Relaxed structures: P63/mmc K3Sb(0001) on Fd-3m Ge(111)

3 cells of K3Sb(0001) on 7 of Ge(111), with [1-100] along [2-31]; the film is strained by +1.4% and +1.4% in the plane and −0.3% along its normal. The learned potential PET-MAD placed the film on the substrate, for up to three pairs of terminations. DFT then relaxed up to 6 Å on each side of the interface, with the rest of the substrate held and the rest of the film rigid, and the same atoms of each slab alone.

The interface (98 Ge, 7 H, 45 K and 15 Sb atoms), relaxed in r2SCAN+rVV10:
165
Lattice="-2.0004 10.3944 0 -8.0016 -6.9296 0 0 0 64" pbc="T T F"
H -7.991 -2.309 7.072
H -3.99 -2.309 7.072
H -5.991 1.156 7.072
H -1.99 1.156 7.072
H -7.991 4.621 7.072
H -3.99 4.621 7.072
H -1.99 8.085 7.072
Ge -7.993 -2.308 8.613
Ge -3.992 -2.308 8.613
Ge -5.992 1.157 8.613
Ge -1.992 1.157 8.613
Ge -7.993 4.622 8.613
Ge -3.992 4.622 8.613
Ge -1.992 8.086 8.613
Ge -7.994 -4.618 9.392
Ge -5.993 -1.153 9.392
Ge -1.992 -1.153 9.392
Ge -7.994 2.312 9.392
Ge -3.993 2.312 9.392
Ge -5.993 5.776 9.392
Ge -1.992 5.776 9.392
Ge -7.994 -4.619 11.837
Ge -5.994 -1.154 11.837
Ge -1.993 -1.154 11.837
Ge -7.994 2.31 11.837
Ge -3.993 2.31 11.837
Ge -5.994 5.775 11.837
Ge -1.993 5.775 11.837
Ge -5.994 -3.464 12.659
Ge -7.995 0 12.659
Ge -3.994 0 12.659
Ge -9.995 3.465 12.659
Ge -5.994 3.465 12.659
Ge -1.994 3.465 12.659
Ge -3.994 6.93 12.659
Ge -6.001 -3.465 15.108
Ge -8.002 0 15.108
Ge -4.001 0 15.108
Ge 0 0 15.108
Ge -6.001 3.465 15.108
Ge -2 3.465 15.108
Ge -4.001 6.93 15.108
Ge -8.002 -2.31 15.925
Ge -4.001 -2.31 15.925
Ge -6.001 1.155 15.925
Ge -2 1.155 15.925
Ge -8.002 4.62 15.925
Ge -4.001 4.62 15.925
Ge -2 8.084 15.925
Ge -8.002 -2.31 18.375
Ge -4.001 -2.31 18.375
Ge -6.001 1.155 18.375
Ge -2 1.155 18.375
Ge -8.002 4.62 18.375
Ge -4.001 4.62 18.375
Ge -2 8.084 18.375
Ge -8.002 -4.62 19.192
Ge -6.001 -1.155 19.192
Ge -2 -1.155 19.192
Ge -8.002 2.31 19.192
Ge -4.001 2.31 19.192
Ge -6.001 5.775 19.192
Ge -2 5.775 19.192
Ge -8.002 -4.62 21.642
Ge -6.001 -1.155 21.642
Ge -2 -1.155 21.642
Ge -8.002 2.31 21.642
Ge -4.001 2.31 21.642
Ge -6.001 5.775 21.642
Ge -2 5.775 21.642
Ge -6.001 -3.465 22.459
Ge -8.002 0 22.459
Ge -4.001 0 22.459
Ge 0 0 22.459
Ge -6.001 3.465 22.459
Ge -2 3.465 22.459
Ge -4.001 6.93 22.459
Ge -6.002 -3.462 24.909
Ge -7.991 0.012 24.924
Ge -4.006 0.012 24.916
Ge -0.011 0.005 24.92
Ge -5.985 3.46 24.918
Ge -2.011 3.456 24.92
Ge -3.999 6.913 24.924
Ge -8.007 -2.308 25.705
Ge -4.001 -2.301 25.704
Ge -7.996 4.623 25.694
Ge -2.003 8.089 25.722
Ge -5.999 1.164 25.773
Ge -2.008 1.156 25.771
Ge -3.999 4.618 25.784
Ge -4.02 -2.365 28.167
Ge -7.976 -2.324 28.173
Ge -6.013 1.149 28.243
Ge -1.995 1.107 28.24
Ge -8.006 4.636 28.153
Ge -1.984 8.076 28.191
Ge -3.974 4.611 28.256
Ge -7.996 -4.603 29.068
Ge -5.995 -1.177 29.069
Ge -2.041 -1.226 29.056
Ge -8.044 2.376 29.06
Ge -6.041 5.77 29.097
Ge -1.944 5.786 29.072
Ge -4.011 2.313 29.202
K -7.458 0.422 31.544
K -0.679 0.271 31.558
K -3.919 6.199 31.573
Sb -4.01 2.289 31.838
K -4.07 -1.337 31.879
K -7.123 4.144 31.902
K -0.849 4.064 31.882
Sb -6.019 -3.479 33.801
Sb -2.007 8.083 33.802
K -7.065 -0.347 35.259
K -0.189 0.982 35.27
K -4.78 6.281 35.27
K -6.01 -3.47 37.187
K -4.009 2.304 37.187
K -2.009 8.079 37.187
K -3.343 -1.16 38.967
Sb -6.677 -0.005 38.967
Sb -0.675 1.149 38.967
K -7.343 3.459 38.967
K -1.342 4.614 38.967
Sb -4.676 5.769 38.967
K -6.01 -3.47 40.748
K -4.009 2.304 40.748
K -2.009 8.079 40.748
K -6.677 -0.005 42.518
K -0.675 1.149 42.518
K -4.676 5.769 42.518
Sb -6.01 -3.47 44.299
K -3.343 -1.16 44.299
Sb -4.009 2.304 44.299
K -7.343 3.459 44.299
K -1.342 4.614 44.299
Sb -2.009 8.079 44.299
K -6.677 -0.005 46.08
K -0.675 1.149 46.08
K -4.676 5.769 46.08
K -6.01 -3.47 47.85
K -4.009 2.304 47.85
K -2.009 8.079 47.85
K -3.343 -1.16 49.631
Sb -6.677 -0.005 49.631
Sb -0.675 1.149 49.631
K -7.343 3.459 49.631
K -1.342 4.614 49.631
Sb -4.676 5.769 49.631
K -6.01 -3.47 51.411
K -4.009 2.304 51.411
K -2.009 8.079 51.411
K -6.671 0.003 53.175
K -0.669 1.158 53.175
K -4.67 5.778 53.175
Sb -6.016 -3.477 55.015
K -3.34 -1.165 54.955
Sb -4.016 2.297 55.015
K -7.341 3.455 54.955
K -1.34 4.61 54.955
Sb -2.015 8.072 55.015
K -6.678 -0.009 56.733
K -0.676 1.146 56.733
K -4.677 5.766 56.733

The strained slab of P63/mmc K3Sb(0001) alone (45 K and 15 Sb atoms), relaxed in r2SCAN+rVV10:
60
Lattice="-2.0004 10.3944 0 -8.0016 -6.9296 0 0 0 38.4" pbc="T T F"
K -6.779 -0.002 6.77
K -0.581 1.287 6.778
K -4.559 5.657 6.755
K -3.321 -1.163 8.378
Sb -5.995 -3.466 8.511
Sb -3.988 2.31 8.495
Sb -1.983 8.078 8.488
K -7.322 3.46 8.598
K -1.325 4.62 8.784
K -6.599 -0.004 10.337
K -0.694 1.079 10.34
K -4.725 5.836 10.343
K -6.007 -3.47 12.098
K -4.006 2.305 12.098
K -2.006 8.079 12.098
K -3.34 -1.16 13.879
Sb -6.674 -0.005 13.879
Sb -0.672 1.15 13.879
K -7.34 3.46 13.879
K -1.339 4.615 13.879
Sb -4.673 5.77 13.879
K -6.007 -3.47 15.659
K -4.006 2.305 15.659
K -2.006 8.079 15.659
K -6.674 -0.005 17.43
K -0.672 1.15 17.43
K -4.673 5.77 17.43
Sb -6.007 -3.47 19.211
K -3.34 -1.16 19.211
Sb -4.006 2.305 19.211
K -7.34 3.46 19.211
K -1.339 4.615 19.211
Sb -2.006 8.079 19.211
K -6.674 -0.005 20.991
K -0.672 1.15 20.991
K -4.673 5.77 20.991
K -6.007 -3.47 22.762
K -4.006 2.305 22.762
K -2.006 8.079 22.762
K -3.34 -1.16 24.543
Sb -6.674 -0.005 24.543
Sb -0.672 1.15 24.543
K -7.34 3.46 24.543
K -1.339 4.615 24.543
Sb -4.673 5.77 24.543
K -6.007 -3.47 26.323
K -4.006 2.305 26.323
K -2.006 8.079 26.323
K -6.668 0.003 28.087
K -0.666 1.158 28.087
K -4.667 5.778 28.087
Sb -6.013 -3.477 29.927
K -3.337 -1.164 29.866
Sb -4.013 2.298 29.927
K -7.338 3.455 29.866
K -1.337 4.61 29.866
Sb -2.012 8.073 29.927
K -6.675 -0.009 31.645
K -0.673 1.146 31.645
K -4.674 5.766 31.645
